Relaxed structures from a DFT study of an adlayer of Cp on Al-terminated Al3Ti(110)

They can include metastable forms and reference structures, such as a clean host or a free molecule. Learned potentials proposed many of the starting structures, and made any amorphous part.

A slab (Al88C40H40Ti24), relaxed in rev-vdW-DF2 with the first 64 atoms held:
192
Lattice="13.8447 0 0 -3.1364 13.4847 0 0 0 27.5" pbc="T T F"
Al 2.4 0.843 6
Al 9.322 0.843 6
Al 0.277 2.528 6
Al 7.2 2.528 6
Al 5.077 4.214 6
Al 11.999 4.214 6
Al 2.954 5.9 6
Al 9.877 5.9 6
Al 0.832 7.585 6
Al 7.754 7.585 6
Al -1.291 9.271 6
Al 5.631 9.271 6
Al 3.509 10.956 6
Al 10.431 10.956 6
Al 1.386 12.642 6
Al 8.309 12.642 6
Al 0 0 7.355
Ti 6.922 0 7.355
Al 4.8 1.686 7.355
Ti 11.722 1.686 7.355
Ti 2.677 3.371 7.355
Al 9.599 3.371 7.355
Al 0.554 5.057 7.355
Ti 7.477 5.057 7.355
Ti -1.568 6.742 7.355
Al 5.354 6.742 7.355
Ti 3.232 8.428 7.355
Al 10.154 8.428 7.355
Al 1.109 10.114 7.355
Ti 8.031 10.114 7.355
Ti -1.014 11.799 7.355
Al 5.909 11.799 7.355
Al 2.4 0.843 8.71
Al 9.322 0.843 8.71
Al 0.277 2.528 8.71
Al 7.2 2.528 8.71
Al 5.077 4.214 8.71
Al 11.999 4.214 8.71
Al 2.954 5.9 8.71
Al 9.877 5.9 8.71
Al 0.832 7.585 8.71
Al 7.754 7.585 8.71
Al -1.291 9.271 8.71
Al 5.631 9.271 8.71
Al 3.509 10.956 8.71
Al 10.431 10.956 8.71
Al 1.386 12.642 8.71
Al 8.309 12.642 8.71
Ti 0 0 10.066
Al 6.922 0 10.066
Ti 4.8 1.686 10.066
Al 11.722 1.686 10.066
Al 2.677 3.371 10.066
Ti 9.599 3.371 10.066
Ti 0.554 5.057 10.066
Al 7.477 5.057 10.066
Al -1.568 6.742 10.066
Ti 5.354 6.742 10.066
Al 3.232 8.428 10.066
Ti 10.154 8.428 10.066
Ti 1.109 10.114 10.066
Al 8.031 10.114 10.066
Al -1.014 11.799 10.066
Ti 5.909 11.799 10.066
Al 9.333 0.846 11.403
Al 2.4 0.854 11.403
Al 0.282 2.531 11.403
Al 7.198 2.536 11.395
Al 5.083 4.215 11.391
Al 11.998 4.22 11.391
Al 2.956 5.905 11.403
Al 9.884 5.9 11.395
Al 0.842 7.588 11.403
Al 7.754 7.596 11.403
Al -1.293 9.278 11.395
Al 5.636 9.274 11.403
Al 3.508 10.962 11.391
Al 10.437 10.957 11.391
Al 1.393 12.642 11.395
Al 8.31 12.648 11.403
Ti 6.958 0.044 12.734
Ti 11.742 1.714 12.748
Ti 2.7 3.397 12.748
Ti 7.512 5.101 12.734
Ti -1.533 6.786 12.734
Ti 3.251 8.457 12.748
Ti 8.055 10.139 12.748
Ti -0.979 11.844 12.734
Al 0.068 0.087 12.924
Al 4.867 1.767 12.941
Al 9.663 3.456 12.941
Al 0.624 5.143 12.924
Al 5.422 6.829 12.924
Al 10.222 8.51 12.941
Al 1.173 10.198 12.941
Al 5.978 11.885 12.924
Al 7.285 2.63 14.138
Al 5.162 4.311 14.122
Al 12.075 4.319 14.121
Al 9.957 6.006 14.137
Al -1.206 9.373 14.138
Al 3.584 11.061 14.122
Al 10.516 11.054 14.122
Al 1.466 12.748 14.137
Al 2.468 0.938 14.171
Al 9.399 0.931 14.171
Al 0.346 2.622 14.163
Al 3.03 5.988 14.163
Al 0.909 7.673 14.171
Al 7.822 7.681 14.171
Al 5.701 9.365 14.162
Al 8.384 12.731 14.163
H 0.049 0.083 15.66
H 0.623 5.124 15.66
H 5.402 6.826 15.659
H 5.977 11.867 15.66
H 4.26 3.034 16.041
H 11.036 3.151 16.041
H 9.614 9.776 16.041
H 2.545 9.894 16.041
C 0.671 0.876 16.063
H 6.325 1.425 16.056
H 9 4.796 16.054
C 1.254 5.91 16.063
C 6.025 7.618 16.062
H 11.68 8.168 16.056
H 0.51 11.54 16.055
C 6.609 12.652 16.063
C 6.434 2.502 16.211
C 5.273 3.388 16.243
C 11.151 4.218 16.243
C 10.023 5.147 16.21
C -2.056 9.244 16.211
C 10.627 10.13 16.243
C 2.66 10.961 16.243
C 1.533 11.89 16.211
C 9.304 0.455 16.472
C 2.026 0.737 16.471
H 8.255 0.726 16.529
C 0.217 2.168 16.452
H 13.009 2.431 16.502
H 3.11 4.793 16.501
C 2.616 5.759 16.452
H 7.879 6.518 16.528
C 0.813 7.197 16.472
H -0.235 7.469 16.53
C 7.379 7.479 16.47
C 5.571 8.91 16.452
H 4.519 9.174 16.502
H 8.464 11.536 16.501
C 7.97 12.502 16.452
H -0.61 13.261 16.529
C 7.421 3.101 17.045
C 10.382 6.245 17.044
C -1.069 9.844 17.044
C 1.893 12.988 17.044
C 5.608 4.471 17.094
C 12.129 4.79 17.094
C 10.962 11.213 17.094
C 3.639 11.533 17.094
C 11.461 0.189 17.196
H 4.419 0.377 17.248
C 10.377 1.053 17.209
C 2.365 1.918 17.209
H 8.411 2.706 17.249
C 1.278 2.779 17.196
C 2.971 6.931 17.196
H 9.772 7.118 17.247
C 1.887 7.795 17.209
C 7.719 8.659 17.209
H -0.079 9.449 17.248
C 6.633 9.521 17.196
H -0.76 4.352 17.359
H 4.963 5.301 17.359
H 4.594 11.094 17.36
H 10.318 12.044 17.359
C 6.923 4.305 17.552
C 11.668 6.034 17.551
C -1.567 11.048 17.552
C 3.178 12.776 17.552
H 12.419 0.379 17.674
H 10.35 2.015 17.715
H 3.309 2.109 17.715
H 1.247 3.754 17.674
H 3.929 7.121 17.674
H 1.86 8.758 17.716
H 8.663 8.85 17.714
H 6.602 10.496 17.674
H 7.464 4.995 18.197
H 12.217 6.718 18.196
H -1.026 11.739 18.196
H 3.727 13.46 18.197

A slab (Al88C40H40Ti24), relaxed in rev-vdW-DF2 with the first 64 atoms held:
192
Lattice="13.8447 0 0 -3.1364 13.4847 0 0 0 27.5" pbc="T T F"
Al 2.4 0.843 6
Al 9.322 0.843 6
Al 0.277 2.528 6
Al 7.2 2.528 6
Al 5.077 4.214 6
Al 11.999 4.214 6
Al 2.954 5.9 6
Al 9.877 5.9 6
Al 0.832 7.585 6
Al 7.754 7.585 6
Al -1.291 9.271 6
Al 5.631 9.271 6
Al 3.509 10.956 6
Al 10.431 10.956 6
Al 1.386 12.642 6
Al 8.309 12.642 6
Al 0 0 7.355
Ti 6.922 0 7.355
Al 4.8 1.686 7.355
Ti 11.722 1.686 7.355
Ti 2.677 3.371 7.355
Al 9.599 3.371 7.355
Al 0.554 5.057 7.355
Ti 7.477 5.057 7.355
Ti -1.568 6.742 7.355
Al 5.354 6.742 7.355
Ti 3.232 8.428 7.355
Al 10.154 8.428 7.355
Al 1.109 10.114 7.355
Ti 8.031 10.114 7.355
Ti -1.014 11.799 7.355
Al 5.909 11.799 7.355
Al 2.4 0.843 8.71
Al 9.322 0.843 8.71
Al 0.277 2.528 8.71
Al 7.2 2.528 8.71
Al 5.077 4.214 8.71
Al 11.999 4.214 8.71
Al 2.954 5.9 8.71
Al 9.877 5.9 8.71
Al 0.832 7.585 8.71
Al 7.754 7.585 8.71
Al -1.291 9.271 8.71
Al 5.631 9.271 8.71
Al 3.509 10.956 8.71
Al 10.431 10.956 8.71
Al 1.386 12.642 8.71
Al 8.309 12.642 8.71
Ti 0 0 10.066
Al 6.922 0 10.066
Ti 4.8 1.686 10.066
Al 11.722 1.686 10.066
Al 2.677 3.371 10.066
Ti 9.599 3.371 10.066
Ti 0.554 5.057 10.066
Al 7.477 5.057 10.066
Al -1.568 6.742 10.066
Ti 5.354 6.742 10.066
Al 3.232 8.428 10.066
Ti 10.154 8.428 10.066
Ti 1.109 10.114 10.066
Al 8.031 10.114 10.066
Al -1.014 11.799 10.066
Ti 5.909 11.799 10.066
Al 2.394 0.831 11.389
Al 9.319 0.843 11.376
Al 0.265 2.524 11.376
Al 7.198 2.516 11.376
Al 5.066 4.206 11.389
Al 11.999 4.211 11.376
Al 2.95 5.897 11.389
Al 9.874 5.896 11.389
Al 0.828 7.585 11.376
Al 7.748 7.574 11.389
Al -1.293 9.258 11.376
Al 5.619 9.267 11.376
Al 10.42 10.949 11.389
Al 3.509 10.954 11.376
Al 1.384 12.638 11.389
Al 8.305 12.639 11.389
Ti 2.671 3.359 12.708
Ti 7.464 5.05 12.708
Ti 8.026 10.101 12.708
Ti -1.026 11.792 12.708
Ti 11.717 1.672 12.799
Ti 12.263 6.735 12.799
Ti 3.226 8.415 12.799
Ti 3.772 13.478 12.799
Al 4.771 1.663 12.982
Al 9.581 3.36 12.968
Al 0.546 5.038 12.969
Al 5.337 6.71 12.982
Al 10.125 8.405 12.982
Al 1.091 10.102 12.968
Al 5.9 11.78 12.969
Al 10.691 13.453 12.982
Al 9.271 0.821 14.044
Al 11.988 4.161 14.044
Al 0.78 7.564 14.044
Al 3.497 10.903 14.043
Al 2.359 0.793 14.095
Al 0.285 2.501 14.07
Al 7.169 2.533 14.07
Al 5.035 4.164 14.095
Al 2.927 5.796 14.067
Al 9.779 5.852 14.067
Al 7.713 7.535 14.095
Al 5.64 9.244 14.07
Al -1.322 9.275 14.07
Al 10.389 10.907 14.095
Al 8.281 12.538 14.068
Al 1.289 12.594 14.067
H 6.957 0.029 15.376
H 11.736 1.73 15.377
H -1.533 6.771 15.376
H 3.246 8.472 15.376
C 11.103 0.941 15.807
C 11.686 5.975 15.806
C 2.612 7.683 15.807
C 3.195 12.717 15.806
H 3.258 2.002 16.03
H 1.229 3.622 16.042
H 8.045 3.706 16.044
H 6.008 5.316 16.029
H 8.613 8.744 16.031
H -0.446 10.449 16.044
H 6.583 10.365 16.042
H -2.483 12.059 16.029
C 2.243 1.633 16.204
C 1.104 2.552 16.235
C 7.031 3.342 16.235
C 5.877 4.244 16.203
C 7.597 8.374 16.204
C 6.458 9.295 16.235
C -1.459 10.085 16.235
C 11.232 10.986 16.203
H 4.501 0.368 16.319
C 9.758 1.111 16.266
H 9.261 2.077 16.305
H -0.634 4.439 16.304
C 12.157 4.703 16.266
C 10.345 6.142 16.272
H 4.133 6.156 16.32
C 3.079 6.414 16.272
H 9.855 7.11 16.32
C 1.267 7.853 16.266
H 0.771 8.82 16.304
H 4.72 11.182 16.304
C 3.666 11.446 16.265
C 1.854 12.884 16.271
H 9.487 12.899 16.32
C 8.433 13.157 16.272
C 1.913 0.554 17.067
C 0.148 1.989 17.117
C 6.698 2.285 17.117
C 4.9 3.679 17.066
C 11.116 4.133 17.065
C 10.03 4.998 17.07
C 2.035 5.849 17.07
C 0.948 6.711 17.065
C 7.267 7.296 17.067
C 5.503 8.732 17.116
C -1.792 9.027 17.118
C 10.255 10.421 17.066
C 2.626 10.876 17.065
C 1.54 11.74 17.07
C 7.39 12.591 17.07
C 6.302 13.453 17.065
H 3.918 4.093 17.269
H 7.893 6.433 17.271
H 9.272 10.835 17.268
H -0.597 13.176 17.271
H 7.336 1.448 17.38
H 13.033 2.422 17.378
H -1.154 8.191 17.381
H 4.543 9.164 17.378
C 0.631 0.759 17.591
C 5.39 2.476 17.591
H 11.157 3.182 17.589
H 9.103 4.829 17.614
H 2.081 4.907 17.613
H 0.012 6.535 17.589
C 5.985 7.502 17.591
C 10.745 9.219 17.591
H 2.666 9.924 17.589
H 0.613 11.571 17.613
H 7.435 11.65 17.614
H 5.366 13.277 17.589
H 0.095 0.075 18.247
H 4.844 1.8 18.247
H 5.449 6.817 18.247
H 10.199 8.542 18.247

A slab (Al88C40H40Ti24), relaxed in rev-vdW-DF2 with the first 64 atoms held:
192
Lattice="13.8447 0 0 -3.1364 13.4847 0 0 0 27.5" pbc="T T F"
Al 2.4 0.843 6
Al 9.322 0.843 6
Al 0.277 2.528 6
Al 7.2 2.528 6
Al 5.077 4.214 6
Al 11.999 4.214 6
Al 2.954 5.9 6
Al 9.877 5.9 6
Al 0.832 7.585 6
Al 7.754 7.585 6
Al -1.291 9.271 6
Al 5.631 9.271 6
Al 3.509 10.956 6
Al 10.431 10.956 6
Al 1.386 12.642 6
Al 8.309 12.642 6
Al 0 0 7.355
Ti 6.922 0 7.355
Al 4.8 1.686 7.355
Ti 11.722 1.686 7.355
Ti 2.677 3.371 7.355
Al 9.599 3.371 7.355
Al 0.554 5.057 7.355
Ti 7.477 5.057 7.355
Ti -1.568 6.742 7.355
Al 5.354 6.742 7.355
Ti 3.232 8.428 7.355
Al 10.154 8.428 7.355
Al 1.109 10.114 7.355
Ti 8.031 10.114 7.355
Ti -1.014 11.799 7.355
Al 5.909 11.799 7.355
Al 2.4 0.843 8.71
Al 9.322 0.843 8.71
Al 0.277 2.528 8.71
Al 7.2 2.528 8.71
Al 5.077 4.214 8.71
Al 11.999 4.214 8.71
Al 2.954 5.9 8.71
Al 9.877 5.9 8.71
Al 0.832 7.585 8.71
Al 7.754 7.585 8.71
Al -1.291 9.271 8.71
Al 5.631 9.271 8.71
Al 3.509 10.956 8.71
Al 10.431 10.956 8.71
Al 1.386 12.642 8.71
Al 8.309 12.642 8.71
Ti 0 0 10.066
Al 6.922 0 10.066
Ti 4.8 1.686 10.066
Al 11.722 1.686 10.066
Al 2.677 3.371 10.066
Ti 9.599 3.371 10.066
Ti 0.554 5.057 10.066
Al 7.477 5.057 10.066
Al -1.568 6.742 10.066
Ti 5.354 6.742 10.066
Al 3.232 8.428 10.066
Ti 10.154 8.428 10.066
Ti 1.109 10.114 10.066
Al 8.031 10.114 10.066
Al -1.014 11.799 10.066
Ti 5.909 11.799 10.066
Al 2.389 0.845 11.403
Al 9.333 0.845 11.38
Al 0.276 2.542 11.402
Al 7.197 2.521 11.391
Al 5.071 4.203 11.394
Al 12.013 4.216 11.402
Al 2.959 5.901 11.399
Al 9.882 5.89 11.403
Al 0.832 7.59 11.399
Al 7.753 7.585 11.399
Al -1.3 9.262 11.394
Al 5.637 9.279 11.401
Al 3.516 10.963 11.401
Al 10.425 10.952 11.391
Al 1.387 12.641 11.4
Al 8.308 12.652 11.38
Ti 2.678 3.375 12.715
Ti 7.469 5.054 12.734
Ti -1.563 6.744 12.715
Ti 3.25 8.451 12.745
Ti 8.034 10.1 12.71
Ti -1.014 11.79 12.734
Ti 3.774 13.483 12.71
Ti 11.708 1.667 12.837
Al 4.813 1.71 12.913
Al 0.545 5.045 12.905
Al 10.176 8.446 12.913
Al 5.878 11.759 12.895
Al 9.59 3.394 12.998
Al 5.359 6.756 13.032
Al 1.122 10.121 13.032
Al -3.11 13.48 12.999
Al 9.185 0.778 14.003
Al 8.278 12.492 14.003
Al 2.452 0.921 14.123
Al 0.311 2.535 14.116
Al 7.184 2.567 14.136
Al 5.088 4.25 14.112
Al 11.999 4.248 14.115
Al 2.915 5.817 14.109
Al 9.942 5.967 14.123
Al 0.762 7.528 14.109
Al 7.797 7.674 14.117
Al -1.257 9.288 14.113
Al 10.474 10.949 14.135
Al 1.464 12.704 14.118
Al 5.625 9.267 14.164
Al 3.507 10.949 14.163
H 11.769 1.745 14.986
C 11.116 0.924 15.404
H 9.393 2.179 16.023
H 4.313 3.05 16.04
H 11.598 8.261 16.041
H 9.59 13.012 16.024
C 9.853 1.193 16.051
H 1.11 3.662 16.104
H 9.05 4.961 16.083
H -0.928 5.28 16.104
H 7.046 6.57 16.076
H 3.669 6.917 16.052
H 1.663 8.512 16.052
H 0.559 11.721 16.077
C 8.526 13.239 16.052
H -1.462 13.309 16.082
H 6.353 1.43 16.188
C 0.091 3.29 16.239
C 5.325 3.426 16.215
C 12.785 4.204 16.24
C 2.661 6.526 16.241
C 1.51 7.442 16.241
C -2.112 9.332 16.215
H 9.555 9.878 16.184
H 6.552 10.486 16.164
H 4.487 12.127 16.163
C 2.683 0.221 16.253
C 6.465 2.509 16.312
C 9.209 6.034 16.253
C 8.056 6.948 16.271
C 5.525 10.141 16.299
C 10.579 10.233 16.311
C 4.383 11.049 16.299
C 0.698 12.791 16.271
C 5.629 4.545 17.038
C 5.134 8.993 17.044
C -1.093 9.884 17.041
C 3.353 10.408 17.043
C 9.659 0.207 17.065
C -0.247 2.217 17.11
C 11.817 3.632 17.111
C 7.61 12.828 17.066
C 2.962 1.234 17.215
C 7.379 3.103 17.225
H 5.006 5.426 17.176
C 2.384 5.53 17.215
C 10.132 6.535 17.215
C 0.602 6.947 17.215
C 8.345 7.946 17.237
H 5.747 8.116 17.238
H -0.093 9.479 17.179
H 2.359 10.807 17.236
C 10.947 11.258 17.224
C 1.604 13.298 17.238
H 0.371 1.348 17.323
H 10.831 4.037 17.325
H 2.328 2.087 17.446
H 11.106 6.111 17.447
H 3.024 4.684 17.463
H -0.366 7.38 17.463
H 7.711 8.792 17.493
C 3.815 9.162 17.484
H 2.572 12.873 17.495
C 12.314 2.428 17.626
H 8.306 2.661 17.584
C 6.88 4.345 17.638
C -1.574 11.057 17.639
H 10.305 12.06 17.583
H 8.795 0.146 17.727
H 7.744 11.973 17.727
C 4.21 0.987 17.795
C 1.132 5.784 17.789
C 9.608 7.695 17.794
H 3.239 8.436 18.053
H 11.768 1.741 18.27
H 7.39 5.049 18.294
H -1.006 11.714 18.296
H 4.713 1.629 18.517
H 0.63 5.152 18.521
H 10.119 8.33 18.516

A slab (Al88C45H45Ti24), relaxed in rev-vdW-DF2 with the first 64 atoms held:
202
Lattice="13.8447 0 0 -3.1364 13.4847 0 0 0 27.5" pbc="T T F"
Al 2.4 0.843 6
Al 9.322 0.843 6
Al 0.277 2.528 6
Al 7.2 2.528 6
Al 5.077 4.214 6
Al 11.999 4.214 6
Al 2.954 5.9 6
Al 9.877 5.9 6
Al 0.832 7.585 6
Al 7.754 7.585 6
Al -1.291 9.271 6
Al 5.631 9.271 6
Al 3.509 10.956 6
Al 10.431 10.956 6
Al 1.386 12.642 6
Al 8.309 12.642 6
Al 0 0 7.355
Ti 6.922 0 7.355
Al 4.8 1.686 7.355
Ti 11.722 1.686 7.355
Ti 2.677 3.371 7.355
Al 9.599 3.371 7.355
Al 0.554 5.057 7.355
Ti 7.477 5.057 7.355
Ti -1.568 6.742 7.355
Al 5.354 6.742 7.355
Ti 3.232 8.428 7.355
Al 10.154 8.428 7.355
Al 1.109 10.114 7.355
Ti 8.031 10.114 7.355
Ti -1.014 11.799 7.355
Al 5.909 11.799 7.355
Al 2.4 0.843 8.71
Al 9.322 0.843 8.71
Al 0.277 2.528 8.71
Al 7.2 2.528 8.71
Al 5.077 4.214 8.71
Al 11.999 4.214 8.71
Al 2.954 5.9 8.71
Al 9.877 5.9 8.71
Al 0.832 7.585 8.71
Al 7.754 7.585 8.71
Al -1.291 9.271 8.71
Al 5.631 9.271 8.71
Al 3.509 10.956 8.71
Al 10.431 10.956 8.71
Al 1.386 12.642 8.71
Al 8.309 12.642 8.71
Ti 0 0 10.066
Al 6.922 0 10.066
Ti 4.8 1.686 10.066
Al 11.722 1.686 10.066
Al 2.677 3.371 10.066
Ti 9.599 3.371 10.066
Ti 0.554 5.057 10.066
Al 7.477 5.057 10.066
Al -1.568 6.742 10.066
Ti 5.354 6.742 10.066
Al 3.232 8.428 10.066
Ti 10.154 8.428 10.066
Ti 1.109 10.114 10.066
Al 8.031 10.114 10.066
Al -1.014 11.799 10.066
Ti 5.909 11.799 10.066
Al 1.399 12.665 11.29
Al 2.399 0.843 11.444
Al 9.329 0.841 11.397
Al 7.192 2.537 11.394
Al 5.055 4.212 11.408
Al 12.012 4.223 11.374
Al 2.943 5.878 11.377
Al 9.876 5.909 11.38
Al 0.828 7.578 11.408
Al 7.742 7.589 11.448
Al -1.305 9.266 11.352
Al 5.637 9.274 11.386
Al 10.415 10.94 11.412
Al 3.536 10.976 11.42
Al 8.311 12.621 11.4
Al 0.285 2.527 11.454
Ti 6.934 0.022 12.725
Ti 11.71 1.659 12.725
Ti 7.454 5.038 12.722
Ti 3.233 8.438 12.702
Ti -0.997 11.775 12.686
Al 9.54 3.308 12.886
Ti 2.66 3.366 12.874
Al 5.358 6.74 12.946
Ti 12.257 6.734 12.868
Al 10.126 8.396 12.948
Al 1.107 10.072 12.874
Ti 8.019 10.097 12.867
Al 5.883 11.781 12.929
Al 0.038 0.026 13.001
Al 4.779 1.674 12.974
Al 0.529 5.042 12.954
Al 1.45 12.61 13.826
Al 11.907 4.108 14.028
Al 2.986 6.014 14.002
Al -1.24 9.334 13.995
Al 7.176 2.458 14.147
Al 5.142 4.204 14.077
Al 9.774 5.837 14.062
Al 5.494 9.252 14.113
Al 10.539 10.983 14.074
Al 8.335 12.708 14.059
Al 9.299 0.822 14.167
Al 0.843 7.632 14.164
Al 3.43 10.926 14.17
Al 2.42 0.703 14.259
Al 0.2 2.492 14.304
Al 7.671 7.477 14.273
H 7.932 9.848 14.864
H 2.411 3.332 14.952
C 8.605 10.678 15.305
C 3.127 4.112 15.373
H 0.603 10.386 15.652
H -0.404 12.258 15.715
H -0.232 5.426 15.893
C 12.536 5.521 15.924
C 11.797 6.719 15.882
H -1.632 7.719 15.886
H 10.271 9.311 15.946
H 4.615 12.168 15.935
C 2.652 5.312 16.043
H 1.623 5.657 15.983
H 6.961 12.056 15.961
H 4.655 2.662 16.055
H 8.039 3.599 16.081
C 4.299 3.689 16.111
H 6.086 7.589 16.051
H 2.073 8.255 16.087
C 9.786 10.279 16.069
C 7.998 11.752 16.084
H 4.945 0.345 16.212
H 10.221 2.079 16.16
C 11.639 4.442 16.194
C 10.434 6.407 16.172
C 0.273 9.523 16.226
C 4.268 11.161 16.178
C -0.411 13.244 16.208
H 12.486 0.685 16.331
H 1.143 1.629 16.293
C 9.211 1.69 16.303
C 8.009 2.527 16.265
H 6.858 5.118 16.308
C 7.128 7.349 16.329
C 0.988 8.242 16.258
H 6.256 10.129 16.295
C 0.253 2.276 16.41
C 10.349 5.009 16.365
H 9.663 7.13 16.436
C 5.173 10.021 16.355
H 11.92 3.44 16.512
H 9.472 4.474 16.697
C 4 0.27 16.756
C 7.242 5.979 16.847
C 12.945 1.496 16.892
C 3.14 10.924 17.015
C 7.047 1.905 17.103
C 3.511 5.572 17.148
H 2.287 11.594 17.13
C 8.907 0.602 17.166
C 4.487 4.585 17.201
H 6.058 2.29 17.329
C 4.55 9.154 17.289
C -0.615 9.562 17.301
C 9.834 11.056 17.255
C 8.762 11.94 17.266
H -2.374 12.964 17.293
C -1.344 13.304 17.336
C 0.492 7.57 17.441
C 7.7 8.187 17.397
H 7.745 9.272 17.409
C 0.524 3.226 17.505
H 1.383 3.891 17.549
H -1.26 10.404 17.544
H 6.458 13.3 17.463
C 7.583 0.718 17.617
H 4.977 8.229 17.669
C 3.314 9.698 17.672
H 3.393 6.396 17.849
H 0.817 6.596 17.806
H 5.268 4.514 17.953
C -0.474 8.358 18.047
H 10.57 10.946 18.048
C 3.788 0.672 18.052
C 12.564 1.962 18.125
C 7.847 6.002 18.075
H 8.546 12.654 18.057
H 7.063 0.006 18.255
C 2.424 0.384 18.414
C 8.138 7.375 18.413
H 2.6 9.245 18.357
C -0.386 3.028 18.51
H 4.521 1.145 18.707
H 11.714 1.613 18.715
H 8.093 5.136 18.691
H -1.054 8.086 18.929
H 8.629 7.708 19.327
H 1.969 0.601 19.381
H -0.428 3.574 19.453

A slab (Al88C45H45Ti24), relaxed in rev-vdW-DF2 with the first 64 atoms held:
202
Lattice="13.8447 0 0 -3.1364 13.4847 0 0 0 27.5" pbc="T T F"
Al 2.4 0.843 6
Al 9.322 0.843 6
Al 0.277 2.528 6
Al 7.2 2.528 6
Al 5.077 4.214 6
Al 11.999 4.214 6
Al 2.954 5.9 6
Al 9.877 5.9 6
Al 0.832 7.585 6
Al 7.754 7.585 6
Al -1.291 9.271 6
Al 5.631 9.271 6
Al 3.509 10.956 6
Al 10.431 10.956 6
Al 1.386 12.642 6
Al 8.309 12.642 6
Al 0 0 7.355
Ti 6.922 0 7.355
Al 4.8 1.686 7.355
Ti 11.722 1.686 7.355
Ti 2.677 3.371 7.355
Al 9.599 3.371 7.355
Al 0.554 5.057 7.355
Ti 7.477 5.057 7.355
Ti -1.568 6.742 7.355
Al 5.354 6.742 7.355
Ti 3.232 8.428 7.355
Al 10.154 8.428 7.355
Al 1.109 10.114 7.355
Ti 8.031 10.114 7.355
Ti -1.014 11.799 7.355
Al 5.909 11.799 7.355
Al 2.4 0.843 8.71
Al 9.322 0.843 8.71
Al 0.277 2.528 8.71
Al 7.2 2.528 8.71
Al 5.077 4.214 8.71
Al 11.999 4.214 8.71
Al 2.954 5.9 8.71
Al 9.877 5.9 8.71
Al 0.832 7.585 8.71
Al 7.754 7.585 8.71
Al -1.291 9.271 8.71
Al 5.631 9.271 8.71
Al 3.509 10.956 8.71
Al 10.431 10.956 8.71
Al 1.386 12.642 8.71
Al 8.309 12.642 8.71
Ti 0 0 10.066
Al 6.922 0 10.066
Ti 4.8 1.686 10.066
Al 11.722 1.686 10.066
Al 2.677 3.371 10.066
Ti 9.599 3.371 10.066
Ti 0.554 5.057 10.066
Al 7.477 5.057 10.066
Al -1.568 6.742 10.066
Ti 5.354 6.742 10.066
Al 3.232 8.428 10.066
Ti 10.154 8.428 10.066
Ti 1.109 10.114 10.066
Al 8.031 10.114 10.066
Al -1.014 11.799 10.066
Ti 5.909 11.799 10.066
Al 7.197 2.538 11.332
Al 2.39 0.833 11.407
Al 9.32 0.845 11.448
Al 0.275 2.518 11.4
Al 12.009 4.215 11.367
Al 2.945 5.914 11.374
Al 9.886 5.919 11.377
Al 0.84 7.589 11.37
Al -1.301 9.268 11.447
Al 5.635 9.29 11.402
Al 10.41 10.944 11.356
Al 3.532 10.968 11.402
Al 1.392 12.639 11.365
Al 8.304 12.638 11.384
Al 5.068 4.208 11.464
Al 7.746 7.589 11.467
Ti 6.909 0.046 12.736
Ti 11.728 1.678 12.698
Ti 2.655 3.333 12.743
Ti 7.485 5.037 12.745
Ti -1.001 11.822 12.704
Ti 3.232 8.429 12.814
Al 0.025 0.029 12.881
Al 4.797 1.73 12.942
Al 9.598 3.358 12.897
Ti -1.563 6.735 12.876
Al 1.101 10.12 12.911
Ti 8.008 10.138 12.852
Al 5.893 11.859 12.92
Al 0.563 5.035 12.957
Al 5.373 6.715 12.978
Al 10.168 8.441 13
Al 7.188 2.535 13.926
Al 11.994 4.071 14.022
Al 2.961 5.783 13.995
Al 0.801 7.579 13.995
Al 10.473 11.017 13.968
Al 1.372 12.669 13.967
Al 8.309 12.793 14.026
Al 9.866 5.85 14.06
Al 5.584 9.267 14.123
Al 3.472 11.039 14.105
Al 2.444 0.853 14.181
Al 0.318 2.485 14.173
Al 5.158 4.185 14.343
Al 7.759 7.495 14.295
Al -1.177 9.445 14.282
Al 9.4 1.026 14.38
H 7.808 10.11 14.946
H 3.318 8.556 14.951
C 2.672 7.727 15.368
C 8.48 10.904 15.392
H 4.841 11.959 15.828
H 5.182 1.463 15.941
C 12.034 6.451 15.94
H -1.342 7.427 15.924
H -2.102 13.025 15.88
H -0.042 5.11 15.961
C -1.122 5.228 16.005
H 4.308 6.344 15.986
C 3.239 6.555 16.006
C 1.421 7.994 16.046
H 10.116 9.513 15.951
C 9.74 10.534 16.007
H -1.886 10.758 16.025
H 3.605 3.609 16.081
H 6.329 7.543 16.148
H 0.964 8.984 16.072
C 4.444 10.977 16.09
C 7.993 12.052 16.131
H 6.962 12.408 16.141
C 1.266 0.564 16.17
H 13.041 1.388 16.177
C 0.261 1.627 16.25
H 8.567 2.504 16.175
C 11.767 4.192 16.244
C 10.645 6.198 16.168
H 7.199 0.229 16.263
C 4.678 3.648 16.34
C 5.348 9.84 16.293
C -1.119 10.038 16.345
H 6.424 10.02 16.344
H 0.529 11.584 16.296
C 10.489 4.801 16.358
H 7.219 5.063 16.426
H 9.906 6.961 16.418
C 7.386 7.325 16.377
C 9.023 1.541 16.462
H 11.994 3.156 16.474
C 5.29 2.328 16.595
H 9.562 4.293 16.595
C 8.113 0.449 16.814
C 7.565 5.968 16.921
C 0.018 10.812 16.871
C 2.358 0.952 16.974
C 2.34 6.144 17.038
C 3.345 10.806 16.962
H 3.259 0.366 17.144
C 0.803 2.608 17.145
C 1.259 7.01 17.064
C 9.987 11.441 17.08
H 2.514 11.5 17.056
C 8.952 12.359 17.136
C 4.735 9.041 17.311
C 7.979 8.207 17.401
H 7.98 9.293 17.394
C 2.079 2.213 17.547
H 0.301 3.52 17.461
H 11.423 8.566 17.518
C -1.553 9.221 17.495
C 9.983 1.59 17.562
C 4.994 4.42 17.551
H 10.764 2.332 17.696
H 2.493 5.292 17.696
C 3.518 9.612 17.686
C 5.92 2.351 17.818
H 4.721 5.451 17.751
H 0.417 6.971 17.751
H 5.169 8.148 17.759
H 10.839 11.404 17.756
H 8.864 13.179 17.84
C 5.421 13.333 17.973
C 8.212 6.046 18.125
H 2.757 2.772 18.189
C 0.242 10.467 18.178
H 6.477 1.535 18.271
C 5.729 3.643 18.409
C 8.478 7.432 18.418
H 2.815 9.195 18.404
C 9.693 0.58 18.451
H 4.988 12.455 18.451
C -0.726 9.467 18.56
H 8.499 5.204 18.755
H 1.003 10.883 18.837
H 8.987 7.804 19.307
H 10.24 0.356 19.366
H 6.133 3.964 19.368
H -0.795 9.003 19.544
